Relaxed surfaces of PtNi2Co3 (C2/m)

Miller indices refer to the conventional cell with roughly a = 4.4 Å, b = 7.6 Å, c = 8.2 Å, beta = 89.5°. A slab's termination, or an adsorbate's site, needn't be the most stable one. Unless it was free, the lattice is the bulk crystal's, which may come from another functional.

A (001) slab (12 Co, 8 Ni and 4 Pt atoms, net moment 30.6 μB), relaxed in r2SCAN:
24
Lattice="4.3909 0 0 -2.1954 3.8019 0 0 0 28.6183" pbc="T T F"
Pt 3.612 0 7.087
Ni 1.416 1.267 7.15
Ni -0.779 2.535 7.15
Co 0.704 0 9.186
Co 2.868 1.286 9.174
Co 0.673 2.516 9.174
Co 3.584 0 11.117
Co 1.425 1.288 11.123
Co -0.77 2.514 11.123
Pt 0.682 0 13.206
Ni 2.862 1.275 13.194
Ni 0.666 2.527 13.194
Pt 3.489 0 15.412
Ni 1.309 1.275 15.424
Ni -0.886 2.527 15.424
Co 0.587 0 17.501
Co 2.746 1.288 17.495
Co 0.55 2.514 17.495
Co 3.467 0 19.432
Co 1.303 1.286 19.444
Co -0.893 2.516 19.444
Pt 0.56 0 21.531
Ni 2.755 1.267 21.469
Ni 0.559 2.535 21.469
